Relaxed structures from a DFT study of an adlayer of C2H5 on Rh(111)

They can include metastable forms and reference structures, such as a clean host or a free molecule. Learned potentials proposed many of the starting structures, and made any amorphous part.

A slab (C2H5Rh64), relaxed in rev-vdW-DF2 with the first 32 atoms held:
71
Lattice="10.7803 0 0 -5.3901 9.336 0 0 0 25" pbc="T T F"
Rh 0 1.556 6
Rh 2.695 1.556 6
Rh 5.39 1.556 6
Rh 8.085 1.556 6
Rh -1.347 3.89 6
Rh 1.347 3.89 6
Rh 4.043 3.89 6
Rh 6.738 3.89 6
Rh -2.695 6.224 6
Rh 0 6.224 6
Rh 2.695 6.224 6
Rh 5.39 6.224 6
Rh -4.043 8.558 6
Rh -1.348 8.558 6
Rh 1.348 8.558 6
Rh 4.043 8.558 6
Rh 1.347 0.778 8.2
Rh 4.043 0.778 8.2
Rh 6.738 0.778 8.2
Rh 9.433 0.778 8.2
Rh 0 3.112 8.2
Rh 2.695 3.112 8.2
Rh 5.39 3.112 8.2
Rh 8.085 3.112 8.2
Rh -1.347 5.446 8.2
Rh 1.347 5.446 8.2
Rh 4.043 5.446 8.2
Rh 6.738 5.446 8.2
Rh -2.695 7.78 8.2
Rh 0 7.78 8.2
Rh 2.695 7.78 8.2
Rh 5.39 7.78 8.2
Rh 5.385 -0.001 10.363
Rh 10.774 0.004 10.365
Rh -1.35 2.342 10.366
Rh 1.339 2.342 10.366
Rh 4.036 2.337 10.364
Rh 6.732 2.338 10.364
Rh -2.696 4.673 10.363
Rh -0.005 4.681 10.376
Rh 2.686 4.673 10.363
Rh 5.384 4.673 10.365
Rh -4.043 7.006 10.368
Rh -1.343 6.999 10.38
Rh 1.331 6.998 10.379
Rh 4.031 7.006 10.367
Rh -2.696 9.334 10.37
Rh 2.685 9.334 10.37
Rh -0.008 1.562 12.532
Rh 2.684 1.565 12.531
Rh 5.383 1.57 12.525
Rh 8.08 1.564 12.534
Rh -1.36 3.896 12.527
Rh 1.344 3.893 12.529
Rh 4.036 3.894 12.53
Rh 6.728 3.893 12.529
Rh -2.716 6.227 12.529
Rh 2.697 6.226 12.529
Rh 5.381 6.23 12.532
Rh -4.058 8.567 12.533
Rh -1.365 8.573 12.532
Rh 1.346 8.57 12.531
Rh 4.039 8.566 12.532
Rh -0.009 6.24 12.665
C -0.037 6.316 14.76
H -0.941 5.756 15.047
H -0.913 8.302 15.048
H 0.85 5.736 15.063
H 0.874 8.284 15.061
C -0.027 7.71 15.35
H -0.037 7.663 16.457

A slab (C2H5Rh64), relaxed in rev-vdW-DF2 with the first 32 atoms held:
71
Lattice="10.7803 0 0 -5.3901 9.336 0 0 0 25" pbc="T T F"
Rh 0 1.556 6
Rh 2.695 1.556 6
Rh 5.39 1.556 6
Rh 8.085 1.556 6
Rh -1.347 3.89 6
Rh 1.347 3.89 6
Rh 4.043 3.89 6
Rh 6.738 3.89 6
Rh -2.695 6.224 6
Rh 0 6.224 6
Rh 2.695 6.224 6
Rh 5.39 6.224 6
Rh -4.043 8.558 6
Rh -1.348 8.558 6
Rh 1.348 8.558 6
Rh 4.043 8.558 6
Rh 1.347 0.778 8.2
Rh 4.043 0.778 8.2
Rh 6.738 0.778 8.2
Rh 9.433 0.778 8.2
Rh 0 3.112 8.2
Rh 2.695 3.112 8.2
Rh 5.39 3.112 8.2
Rh 8.085 3.112 8.2
Rh -1.347 5.446 8.2
Rh 1.347 5.446 8.2
Rh 4.043 5.446 8.2
Rh 6.738 5.446 8.2
Rh -2.695 7.78 8.2
Rh 0 7.78 8.2
Rh 2.695 7.78 8.2
Rh 5.39 7.78 8.2
Rh 2.689 0.003 10.365
Rh 5.384 0.003 10.365
Rh 8.082 0.008 10.366
Rh 10.771 0.008 10.367
Rh -1.352 2.349 10.378
Rh 1.338 2.34 10.366
Rh 4.037 2.338 10.365
Rh 6.737 2.34 10.364
Rh -2.691 4.667 10.38
Rh -0.016 4.665 10.376
Rh 2.683 4.672 10.368
Rh 5.389 4.671 10.367
Rh -1.352 7 10.366
Rh 1.339 7.001 10.368
Rh 4.037 7.006 10.364
Rh 6.735 7.001 10.367
Rh -0.002 1.553 12.53
Rh 2.69 1.558 12.53
Rh 5.381 1.559 12.53
Rh 8.072 1.558 12.527
Rh 1.349 3.89 12.532
Rh 4.035 3.895 12.531
Rh 6.72 3.894 12.529
Rh -2.711 6.24 12.529
Rh -0.008 6.238 12.531
Rh 2.691 6.231 12.53
Rh 5.378 6.231 12.533
Rh -4.052 8.564 12.532
Rh -1.356 8.568 12.53
Rh 1.342 8.563 12.534
Rh 4.034 8.561 12.532
Rh -1.351 3.898 12.656
C -1.371 3.939 14.754
H -1.429 2.878 15.046
H -2.318 4.431 15.024
H 0.778 4.142 15.116
H -0.105 5.695 15.077
C -0.178 4.632 15.378
H -0.257 4.618 16.482

A slab (C2H5Rh64), relaxed in rev-vdW-DF2 with the first 32 atoms held:
71
Lattice="10.7803 0 0 -5.3901 9.336 0 0 0 25" pbc="T T F"
Rh 0 1.556 6
Rh 2.695 1.556 6
Rh 5.39 1.556 6
Rh 8.085 1.556 6
Rh -1.347 3.89 6
Rh 1.347 3.89 6
Rh 4.043 3.89 6
Rh 6.738 3.89 6
Rh -2.695 6.224 6
Rh 0 6.224 6
Rh 2.695 6.224 6
Rh 5.39 6.224 6
Rh -4.043 8.558 6
Rh -1.348 8.558 6
Rh 1.348 8.558 6
Rh 4.043 8.558 6
Rh 1.347 0.778 8.2
Rh 4.043 0.778 8.2
Rh 6.738 0.778 8.2
Rh 9.433 0.778 8.2
Rh 0 3.112 8.2
Rh 2.695 3.112 8.2
Rh 5.39 3.112 8.2
Rh 8.085 3.112 8.2
Rh -1.347 5.446 8.2
Rh 1.347 5.446 8.2
Rh 4.043 5.446 8.2
Rh 6.738 5.446 8.2
Rh -2.695 7.78 8.2
Rh 0 7.78 8.2
Rh 2.695 7.78 8.2
Rh 5.39 7.78 8.2
Rh -0.004 0.014 10.372
Rh 2.688 0.003 10.36
Rh 5.385 0.002 10.363
Rh 8.084 0.001 10.371
Rh -1.344 2.331 10.373
Rh 1.337 2.332 10.374
Rh 4.03 2.337 10.362
Rh 6.74 2.331 10.367
Rh -0.008 4.666 10.366
Rh 2.683 4.669 10.368
Rh 5.378 4.672 10.36
Rh 8.078 4.667 10.364
Rh -1.353 7.002 10.363
Rh 1.342 7.005 10.366
Rh 4.035 7.021 10.395
Rh 6.728 7.005 10.362
Rh 2.683 1.553 12.529
Rh 5.363 1.56 12.526
Rh 8.031 1.585 12.531
Rh -1.359 3.908 12.528
Rh 1.322 3.875 12.535
Rh 4.027 3.889 12.53
Rh 6.716 3.901 12.526
Rh -2.7 6.22 12.53
Rh -0.005 6.223 12.53
Rh 2.679 6.219 12.534
Rh 5.386 6.21 12.53
Rh -4.007 8.533 12.517
Rh -1.351 8.559 12.528
Rh 1.323 8.552 12.527
Rh -0.03 1.529 12.63
Rh 4.054 8.551 12.584
C 10.096 0.635 14.435
H 4.34 8.871 14.446
H 8.107 1.565 14.732
H 0.288 0.542 14.95
C 9.096 1.449 15.241
H -1.305 2.461 15.444
H 8.865 0.954 16.203

A slab (C4H10Rh64), relaxed in rev-vdW-DF2 with the first 32 atoms held:
78
Lattice="10.7803 0 0 -5.3901 9.336 0 0 0 25" pbc="T T F"
Rh 0 1.556 6
Rh 2.695 1.556 6
Rh 5.39 1.556 6
Rh 8.085 1.556 6
Rh -1.347 3.89 6
Rh 1.347 3.89 6
Rh 4.043 3.89 6
Rh 6.738 3.89 6
Rh -2.695 6.224 6
Rh 0 6.224 6
Rh 2.695 6.224 6
Rh 5.39 6.224 6
Rh -4.043 8.558 6
Rh -1.348 8.558 6
Rh 1.348 8.558 6
Rh 4.043 8.558 6
Rh 1.347 0.778 8.2
Rh 4.043 0.778 8.2
Rh 6.738 0.778 8.2
Rh 9.433 0.778 8.2
Rh 0 3.112 8.2
Rh 2.695 3.112 8.2
Rh 5.39 3.112 8.2
Rh 8.085 3.112 8.2
Rh -1.347 5.446 8.2
Rh 1.347 5.446 8.2
Rh 4.043 5.446 8.2
Rh 6.738 5.446 8.2
Rh -2.695 7.78 8.2
Rh 0 7.78 8.2
Rh 2.695 7.78 8.2
Rh 5.39 7.78 8.2
Rh 2.684 0.004 10.365
Rh 5.394 0.009 10.367
Rh 8.087 0.001 10.379
Rh 1.338 2.334 10.366
Rh 4.041 2.339 10.361
Rh 6.737 2.342 10.38
Rh 9.424 2.335 10.36
Rh -0.011 4.672 10.365
Rh 2.699 4.677 10.367
Rh 5.392 4.669 10.379
Rh 8.067 4.664 10.377
Rh -1.357 7.002 10.366
Rh 1.346 7.007 10.361
Rh 4.042 7.01 10.38
Rh 6.729 7.003 10.361
Rh 5.372 9.332 10.377
Rh -0.001 1.57 12.523
Rh 2.689 1.561 12.529
Rh 5.371 1.564 12.527
Rh 8.074 1.567 12.53
Rh -1.345 3.901 12.524
Rh 1.342 3.897 12.534
Rh 4.023 3.891 12.527
Rh -2.696 6.238 12.523
Rh -0.006 6.229 12.529
Rh 2.676 6.232 12.527
Rh 5.379 6.235 12.53
Rh -4.04 8.569 12.524
Rh -1.353 8.565 12.534
Rh 1.328 8.559 12.527
Rh 6.729 3.909 12.671
Rh 4.034 8.577 12.671
C 6.714 3.971 14.766
C 4.019 8.637 14.766
H 8.206 1.113 15.01
H 5.501 5.777 15.007
H 5.938 3.241 15.051
H 7.698 3.577 15.067
H 3.238 7.912 15.051
H 5.001 8.238 15.067
H 9.97 1.378 15.156
H 7.265 6.05 15.157
C 9.154 0.666 15.371
C 6.452 5.335 15.37
H 9.063 0.593 16.473
H 6.358 5.261 16.472

A slab (C4H10Rh64), relaxed in rev-vdW-DF2 with the first 32 atoms held:
78
Lattice="10.7803 0 0 -5.3901 9.336 0 0 0 25" pbc="T T F"
Rh 0 1.556 6
Rh 2.695 1.556 6
Rh 5.39 1.556 6
Rh 8.085 1.556 6
Rh -1.347 3.89 6
Rh 1.347 3.89 6
Rh 4.043 3.89 6
Rh 6.738 3.89 6
Rh -2.695 6.224 6
Rh 0 6.224 6
Rh 2.695 6.224 6
Rh 5.39 6.224 6
Rh -4.043 8.558 6
Rh -1.348 8.558 6
Rh 1.348 8.558 6
Rh 4.043 8.558 6
Rh 1.347 0.778 8.2
Rh 4.043 0.778 8.2
Rh 6.738 0.778 8.2
Rh 9.433 0.778 8.2
Rh 0 3.112 8.2
Rh 2.695 3.112 8.2
Rh 5.39 3.112 8.2
Rh 8.085 3.112 8.2
Rh -1.347 5.446 8.2
Rh 1.347 5.446 8.2
Rh 4.043 5.446 8.2
Rh 6.738 5.446 8.2
Rh -2.695 7.78 8.2
Rh 0 7.78 8.2
Rh 2.695 7.78 8.2
Rh 5.39 7.78 8.2
Rh 2.683 0.004 10.366
Rh 5.393 0.008 10.367
Rh 8.087 0.001 10.38
Rh 1.338 2.333 10.367
Rh 4.042 2.34 10.362
Rh 6.738 2.343 10.382
Rh 9.424 2.335 10.363
Rh -0.012 4.671 10.366
Rh 2.698 4.676 10.366
Rh 5.391 4.671 10.379
Rh 8.068 4.664 10.373
Rh -1.356 7.002 10.365
Rh 1.347 7.008 10.36
Rh 4.04 7.011 10.376
Rh 6.73 7.001 10.361
Rh 5.373 9.331 10.377
Rh 0.001 1.565 12.526
Rh 2.69 1.561 12.53
Rh 5.372 1.561 12.527
Rh 8.075 1.562 12.53
Rh -1.346 3.898 12.526
Rh 1.343 3.896 12.533
Rh 4.025 3.894 12.528
Rh -2.701 6.238 12.524
Rh -0.005 6.23 12.526
Rh 2.679 6.231 12.527
Rh 5.383 6.237 12.525
Rh -4.04 8.565 12.527
Rh -1.354 8.564 12.534
Rh 1.328 8.559 12.528
Rh 6.732 3.901 12.663
Rh 4.035 8.571 12.672
C 6.688 3.943 14.76
C 4.025 8.607 14.768
H 5.796 4.535 15.023
H 8.414 1.193 15.063
H -0.583 1.283 15.128
H 6.506 2.896 15.052
H -1.93 3.947 15.112
H -2.678 5.565 15.149
H 3.166 7.977 15.051
H 4.954 8.091 15.06
C 9.326 0.653 15.384
C 7.94 4.503 15.406
H 9.285 0.585 16.489
H 7.867 4.441 16.51

A slab (C4H10Rh64), relaxed in rev-vdW-DF2 with the first 32 atoms held:
78
Lattice="10.7803 0 0 -5.3901 9.336 0 0 0 25" pbc="T T F"
Rh 0 1.556 6
Rh 2.695 1.556 6
Rh 5.39 1.556 6
Rh 8.085 1.556 6
Rh -1.347 3.89 6
Rh 1.347 3.89 6
Rh 4.043 3.89 6
Rh 6.738 3.89 6
Rh -2.695 6.224 6
Rh 0 6.224 6
Rh 2.695 6.224 6
Rh 5.39 6.224 6
Rh -4.043 8.558 6
Rh -1.348 8.558 6
Rh 1.348 8.558 6
Rh 4.043 8.558 6
Rh 1.347 0.778 8.2
Rh 4.043 0.778 8.2
Rh 6.738 0.778 8.2
Rh 9.433 0.778 8.2
Rh 0 3.112 8.2
Rh 2.695 3.112 8.2
Rh 5.39 3.112 8.2
Rh 8.085 3.112 8.2
Rh -1.347 5.446 8.2
Rh 1.347 5.446 8.2
Rh 4.043 5.446 8.2
Rh 6.738 5.446 8.2
Rh -2.695 7.78 8.2
Rh 0 7.78 8.2
Rh 2.695 7.78 8.2
Rh 5.39 7.78 8.2
Rh 2.684 0.004 10.364
Rh 5.393 0.008 10.366
Rh 8.086 0.002 10.377
Rh 1.339 2.334 10.364
Rh 4.041 2.339 10.359
Rh 6.736 2.342 10.378
Rh 9.424 2.333 10.362
Rh -0.012 4.672 10.366
Rh 2.699 4.677 10.367
Rh 5.393 4.669 10.38
Rh 8.067 4.664 10.378
Rh -1.357 7.001 10.367
Rh 1.347 7.008 10.363
Rh 4.042 7.01 10.381
Rh 6.728 7.003 10.361
Rh 5.372 9.332 10.377
Rh -0.002 1.569 12.523
Rh 2.688 1.56 12.528
Rh 5.371 1.565 12.524
Rh 8.08 1.571 12.53
Rh -1.344 3.898 12.527
Rh 1.34 3.895 12.534
Rh 4.023 3.89 12.527
Rh -2.696 6.237 12.524
Rh -0.007 6.228 12.529
Rh 2.675 6.227 12.529
Rh 5.379 6.233 12.53
Rh -4.042 8.569 12.523
Rh -1.355 8.566 12.532
Rh 1.326 8.559 12.527
Rh 6.729 3.908 12.671
Rh 4.025 8.569 12.664
C 6.702 3.982 14.765
C 3.979 8.608 14.761
H 8.343 1.191 15.001
H 5.614 5.868 14.992
H 4.988 8.947 15.049
H 5.877 3.311 15.052
H 7.656 3.526 15.075
H -3.391 6.027 15.128
H 3.86 7.555 15.063
H 1.884 9.102 15.143
C 8.287 0.144 15.364
C 6.534 5.366 15.357
H 8.39 0.19 16.466
H 6.445 5.313 16.46

A slab (C4H10Rh64), relaxed in rev-vdW-DF2 with the first 32 atoms held:
78
Lattice="10.7803 0 0 -5.3901 9.336 0 0 0 25" pbc="T T F"
Rh 0 1.556 6
Rh 2.695 1.556 6
Rh 5.39 1.556 6
Rh 8.085 1.556 6
Rh -1.347 3.89 6
Rh 1.347 3.89 6
Rh 4.043 3.89 6
Rh 6.738 3.89 6
Rh -2.695 6.224 6
Rh 0 6.224 6
Rh 2.695 6.224 6
Rh 5.39 6.224 6
Rh -4.043 8.558 6
Rh -1.348 8.558 6
Rh 1.348 8.558 6
Rh 4.043 8.558 6
Rh 1.347 0.778 8.2
Rh 4.043 0.778 8.2
Rh 6.738 0.778 8.2
Rh 9.433 0.778 8.2
Rh 0 3.112 8.2
Rh 2.695 3.112 8.2
Rh 5.39 3.112 8.2
Rh 8.085 3.112 8.2
Rh -1.347 5.446 8.2
Rh 1.347 5.446 8.2
Rh 4.043 5.446 8.2
Rh 6.738 5.446 8.2
Rh -2.695 7.78 8.2
Rh 0 7.78 8.2
Rh 2.695 7.78 8.2
Rh 5.39 7.78 8.2
Rh 2.684 0.004 10.365
Rh 5.393 0.009 10.367
Rh 8.087 0.002 10.378
Rh 1.339 2.333 10.364
Rh 4.041 2.34 10.361
Rh 6.737 2.343 10.381
Rh 9.423 2.334 10.363
Rh -0.011 4.672 10.365
Rh 2.698 4.677 10.367
Rh 5.392 4.67 10.378
Rh 8.067 4.664 10.378
Rh -1.356 7.001 10.364
Rh 1.346 7.008 10.361
Rh 4.041 7.011 10.381
Rh 6.728 7.002 10.363
Rh 5.372 9.332 10.378
Rh -0.001 1.569 12.524
Rh 2.687 1.559 12.528
Rh 5.37 1.56 12.526
Rh 8.081 1.568 12.532
Rh -1.345 3.898 12.526
Rh 1.339 3.896 12.533
Rh 4.021 3.889 12.526
Rh -2.696 6.237 12.524
Rh -0.008 6.227 12.528
Rh 2.675 6.228 12.526
Rh 5.386 6.237 12.532
Rh -4.04 8.566 12.526
Rh -1.356 8.563 12.533
Rh 1.326 8.557 12.526
Rh 6.721 3.902 12.665
Rh 4.027 8.57 12.665
C 6.685 3.948 14.763
C 3.993 8.618 14.763
H 8.438 1.243 14.995
H 7.708 4.247 15.045
H 5.741 5.909 14.996
H 5.016 8.918 15.045
H 6.525 2.901 15.066
H 3.833 7.572 15.067
H 4.615 4.527 15.159
H 1.923 9.197 15.16
C 8.342 0.202 15.367
C 5.644 4.867 15.367
H 8.458 0.255 16.468
H 5.759 4.918 16.468

A slab (C6H15Rh64), relaxed in rev-vdW-DF2 with the first 32 atoms held:
85
Lattice="10.7803 0 0 -5.3901 9.336 0 0 0 25" pbc="T T F"
Rh 0 1.556 6
Rh 2.695 1.556 6
Rh 5.39 1.556 6
Rh 8.085 1.556 6
Rh -1.347 3.89 6
Rh 1.347 3.89 6
Rh 4.043 3.89 6
Rh 6.738 3.89 6
Rh -2.695 6.224 6
Rh 0 6.224 6
Rh 2.695 6.224 6
Rh 5.39 6.224 6
Rh -4.043 8.558 6
Rh -1.348 8.558 6
Rh 1.348 8.558 6
Rh 4.043 8.558 6
Rh 1.347 0.778 8.2
Rh 4.043 0.778 8.2
Rh 6.738 0.778 8.2
Rh 9.433 0.778 8.2
Rh 0 3.112 8.2
Rh 2.695 3.112 8.2
Rh 5.39 3.112 8.2
Rh 8.085 3.112 8.2
Rh -1.347 5.446 8.2
Rh 1.347 5.446 8.2
Rh 4.043 5.446 8.2
Rh 6.738 5.446 8.2
Rh -2.695 7.78 8.2
Rh 0 7.78 8.2
Rh 2.695 7.78 8.2
Rh 5.39 7.78 8.2
Rh 5.383 0.001 10.376
Rh 8.081 0.001 10.381
Rh 1.342 2.328 10.367
Rh 4.044 2.333 10.36
Rh 6.735 2.336 10.38
Rh 9.425 2.335 10.357
Rh -0.015 4.676 10.365
Rh 2.699 4.676 10.365
Rh 5.393 4.669 10.378
Rh 8.069 4.668 10.377
Rh -4.045 7.005 10.358
Rh -1.355 7.013 10.379
Rh 1.343 7.01 10.36
Rh 4.042 7.011 10.378
Rh -2.696 9.334 10.378
Rh 5.377 9.332 10.377
Rh -0.005 1.571 12.523
Rh 2.684 1.57 12.526
Rh 5.37 1.573 12.523
Rh 8.077 1.57 12.526
Rh -1.347 3.898 12.523
Rh 1.34 3.896 12.534
Rh 4.023 3.896 12.525
Rh -2.703 6.234 12.518
Rh -0.001 6.221 12.525
Rh 2.679 6.228 12.525
Rh 5.377 6.234 12.526
Rh -4.049 8.566 12.52
Rh 1.338 8.554 12.527
Rh 6.728 3.908 12.684
Rh -1.349 8.566 12.675
Rh 4.035 8.577 12.679
C 6.704 3.983 14.778
C -1.358 8.552 14.772
C 4.036 8.636 14.775
H 8.232 1.118 15.022
H 5.544 5.819 15.027
H -1.446 7.488 15.049
H 5.347 0.92 15.149
H 5.899 3.29 15.071
H 7.672 3.556 15.086
H -3.468 6.053 15.133
H 3.264 7.906 15.068
H 5.021 8.241 15.071
H 0.795 8.682 15.111
H -2.287 9.071 15.061
H -0.789 1.373 15.172
C 9.174 0.664 15.388
C 6.489 5.359 15.377
C -0.141 9.188 15.414
H 9.08 0.588 16.489
H 6.423 5.301 16.482
H -0.201 9.127 16.518

A slab (C6H15Rh64), relaxed in rev-vdW-DF2 with the first 32 atoms held:
85
Lattice="10.7803 0 0 -5.3901 9.336 0 0 0 25" pbc="T T F"
Rh 0 1.556 6
Rh 2.695 1.556 6
Rh 5.39 1.556 6
Rh 8.085 1.556 6
Rh -1.347 3.89 6
Rh 1.347 3.89 6
Rh 4.043 3.89 6
Rh 6.738 3.89 6
Rh -2.695 6.224 6
Rh 0 6.224 6
Rh 2.695 6.224 6
Rh 5.39 6.224 6
Rh -4.043 8.558 6
Rh -1.348 8.558 6
Rh 1.348 8.558 6
Rh 4.043 8.558 6
Rh 1.347 0.778 8.2
Rh 4.043 0.778 8.2
Rh 6.738 0.778 8.2
Rh 9.433 0.778 8.2
Rh 0 3.112 8.2
Rh 2.695 3.112 8.2
Rh 5.39 3.112 8.2
Rh 8.085 3.112 8.2
Rh -1.347 5.446 8.2
Rh 1.347 5.446 8.2
Rh 4.043 5.446 8.2
Rh 6.738 5.446 8.2
Rh -2.695 7.78 8.2
Rh 0 7.78 8.2
Rh 2.695 7.78 8.2
Rh 5.39 7.78 8.2
Rh 5.382 0.001 10.379
Rh 8.081 0 10.381
Rh 1.342 2.328 10.366
Rh 4.043 2.334 10.358
Rh 6.735 2.336 10.378
Rh 9.425 2.334 10.359
Rh -0.015 4.678 10.367
Rh 2.698 4.676 10.365
Rh 5.394 4.668 10.377
Rh 8.07 4.668 10.377
Rh -1.356 7.014 10.378
Rh 1.344 7.009 10.359
Rh 4.043 7.011 10.377
Rh 6.735 7.004 10.357
Rh -2.697 9.335 10.375
Rh 5.378 9.332 10.377
Rh -0.005 1.569 12.524
Rh 2.687 1.568 12.523
Rh 5.372 1.572 12.522
Rh 8.078 1.567 12.527
Rh -1.346 3.895 12.524
Rh 1.341 3.895 12.534
Rh 4.025 3.895 12.524
Rh -2.704 6.233 12.522
Rh -0.003 6.221 12.527
Rh 2.682 6.227 12.523
Rh 5.38 6.231 12.524
Rh -4.046 8.565 12.521
Rh 1.34 8.559 12.527
Rh 6.731 3.904 12.681
Rh -1.346 8.563 12.682
Rh 4.038 8.574 12.68
C 6.723 3.923 14.776
C -1.34 8.625 14.776
C 4.06 8.587 14.776
H 4.033 0.361 15.032
H 8.144 0.98 15.083
H 5.89 3.256 15.058
H 7.672 3.445 15.067
H 5.646 5.801 15.087
H 3.335 7.806 15.062
H -2.305 8.184 15.075
H 5.07 8.244 15.056
H 0.799 8.355 15.127
H 9.887 1.349 15.197
H -3.355 5.956 15.15
H -0.14 6.839 15.178
C 9.123 0.585 15.418
C 6.577 5.294 15.404
C -0.17 7.915 15.428
H 9.065 0.483 16.52
H 6.541 5.217 16.509
H -0.232 7.994 16.532

A slab (C6H15Rh64), relaxed in rev-vdW-DF2 with the first 32 atoms held:
85
Lattice="10.7803 0 0 -5.3901 9.336 0 0 0 25" pbc="T T F"
Rh 0 1.556 6
Rh 2.695 1.556 6
Rh 5.39 1.556 6
Rh 8.085 1.556 6
Rh -1.347 3.89 6
Rh 1.347 3.89 6
Rh 4.043 3.89 6
Rh 6.738 3.89 6
Rh -2.695 6.224 6
Rh 0 6.224 6
Rh 2.695 6.224 6
Rh 5.39 6.224 6
Rh -4.043 8.558 6
Rh -1.348 8.558 6
Rh 1.348 8.558 6
Rh 4.043 8.558 6
Rh 1.347 0.778 8.2
Rh 4.043 0.778 8.2
Rh 6.738 0.778 8.2
Rh 9.433 0.778 8.2
Rh 0 3.112 8.2
Rh 2.695 3.112 8.2
Rh 5.39 3.112 8.2
Rh 8.085 3.112 8.2
Rh -1.347 5.446 8.2
Rh 1.347 5.446 8.2
Rh 4.043 5.446 8.2
Rh 6.738 5.446 8.2
Rh -2.695 7.78 8.2
Rh 0 7.78 8.2
Rh 2.695 7.78 8.2
Rh 5.39 7.78 8.2
Rh 5.395 0.005 10.363
Rh 1.335 2.338 10.365
Rh 4.041 2.339 10.359
Rh 6.738 2.342 10.376
Rh 9.428 2.339 10.359
Rh -0.011 4.682 10.375
Rh 2.696 4.678 10.363
Rh 5.392 4.671 10.377
Rh 8.072 4.665 10.374
Rh -1.345 6.995 10.379
Rh 1.336 6.999 10.374
Rh 4.036 7.011 10.38
Rh 6.735 7.004 10.36
Rh -2.701 9.334 10.367
Rh 2.694 9.332 10.38
Rh 5.372 9.332 10.376
Rh -0.002 1.568 12.523
Rh 2.687 1.564 12.527
Rh 5.372 1.571 12.522
Rh 8.076 1.567 12.528
Rh -1.349 3.9 12.518
Rh 1.347 3.893 12.528
Rh 4.027 3.89 12.526
Rh -2.707 6.235 12.518
Rh 2.688 6.229 12.524
Rh 5.38 6.235 12.525
Rh -4.046 8.571 12.525
Rh -1.361 8.573 12.53
Rh 1.334 8.566 12.521
Rh 6.732 3.906 12.675
Rh -0.004 6.238 12.676
Rh 4.037 8.576 12.68
C 6.782 3.961 14.771
C 0.003 6.264 14.772
C 4.036 8.602 14.776
H 7.767 3.551 15.048
H 8.158 1.026 15.066
H 6.004 3.239 15.072
H -0.855 5.634 15.059
H 0.93 5.737 15.055
H 5.583 5.761 15.09
H -3.436 6.046 15.125
H 3.289 7.84 15.058
H -0.998 8.18 15.122
H 5.034 8.235 15.065
H 0.781 8.279 15.126
H 9.909 1.355 15.191
C 9.124 0.61 15.41
C 6.552 5.323 15.395
C -0.076 7.639 15.407
H 9.055 0.515 16.512
H 6.538 5.249 16.5
H -0.075 7.558 16.512

A slab (C6H15Rh64), relaxed in rev-vdW-DF2 with the first 32 atoms held:
85
Lattice="10.7803 0 0 -5.3901 9.336 0 0 0 25" pbc="T T F"
Rh 0 1.556 6
Rh 2.695 1.556 6
Rh 5.39 1.556 6
Rh 8.085 1.556 6
Rh -1.347 3.89 6
Rh 1.347 3.89 6
Rh 4.043 3.89 6
Rh 6.738 3.89 6
Rh -2.695 6.224 6
Rh 0 6.224 6
Rh 2.695 6.224 6
Rh 5.39 6.224 6
Rh -4.043 8.558 6
Rh -1.348 8.558 6
Rh 1.348 8.558 6
Rh 4.043 8.558 6
Rh 1.347 0.778 8.2
Rh 4.043 0.778 8.2
Rh 6.738 0.778 8.2
Rh 9.433 0.778 8.2
Rh 0 3.112 8.2
Rh 2.695 3.112 8.2
Rh 5.39 3.112 8.2
Rh 8.085 3.112 8.2
Rh -1.347 5.446 8.2
Rh 1.347 5.446 8.2
Rh 4.043 5.446 8.2
Rh 6.738 5.446 8.2
Rh -2.695 7.78 8.2
Rh 0 7.78 8.2
Rh 2.695 7.78 8.2
Rh 5.39 7.78 8.2
Rh 2.698 0.008 10.364
Rh 5.394 0.001 10.378
Rh 8.07 0 10.377
Rh 10.765 0.008 10.365
Rh 1.343 2.341 10.357
Rh 4.042 2.343 10.378
Rh 6.735 2.337 10.357
Rh 9.424 2.344 10.377
Rh -0.008 4.668 10.378
Rh 2.691 4.669 10.379
Rh 5.378 4.664 10.378
Rh 8.086 4.665 10.379
Rh -1.346 7.002 10.358
Rh 1.343 7.004 10.381
Rh 4.034 7.002 10.359
Rh 6.732 6.995 10.366
Rh -0.002 1.557 12.525
Rh 2.677 1.561 12.525
Rh 5.378 1.567 12.524
Rh 8.079 1.567 12.52
Rh 1.338 3.885 12.522
Rh 6.729 3.899 12.522
Rh -2.709 6.239 12.524
Rh -0.014 6.236 12.525
Rh 2.687 6.236 12.528
Rh 5.382 6.238 12.523
Rh -4.051 8.564 12.533
Rh -1.366 8.567 12.523
Rh 4.044 8.566 12.524
Rh -1.356 3.906 12.684
Rh 4.032 3.908 12.68
Rh 1.338 8.578 12.683
C -1.378 3.937 14.779
C 4.009 3.949 14.775
C 1.305 8.651 14.777
H 2.732 5.705 15.031
H 5.772 1.275 15.067
H 7.56 1.294 15.104
H -0.638 3.171 15.066
H 3.263 3.185 15.054
H 5.008 3.593 15.076
H 8.398 3.581 15.063
H -0.097 5.682 15.073
H 0.413 8.072 15.066
H 2.206 8.098 15.085
H -1.845 6.031 15.19
H 4.479 6.041 15.198
C 6.667 0.704 15.381
C -1.07 5.278 15.414
C 3.692 5.293 15.4
H 6.644 0.651 16.487
H -1.008 5.184 16.516
H 3.595 5.2 16.499
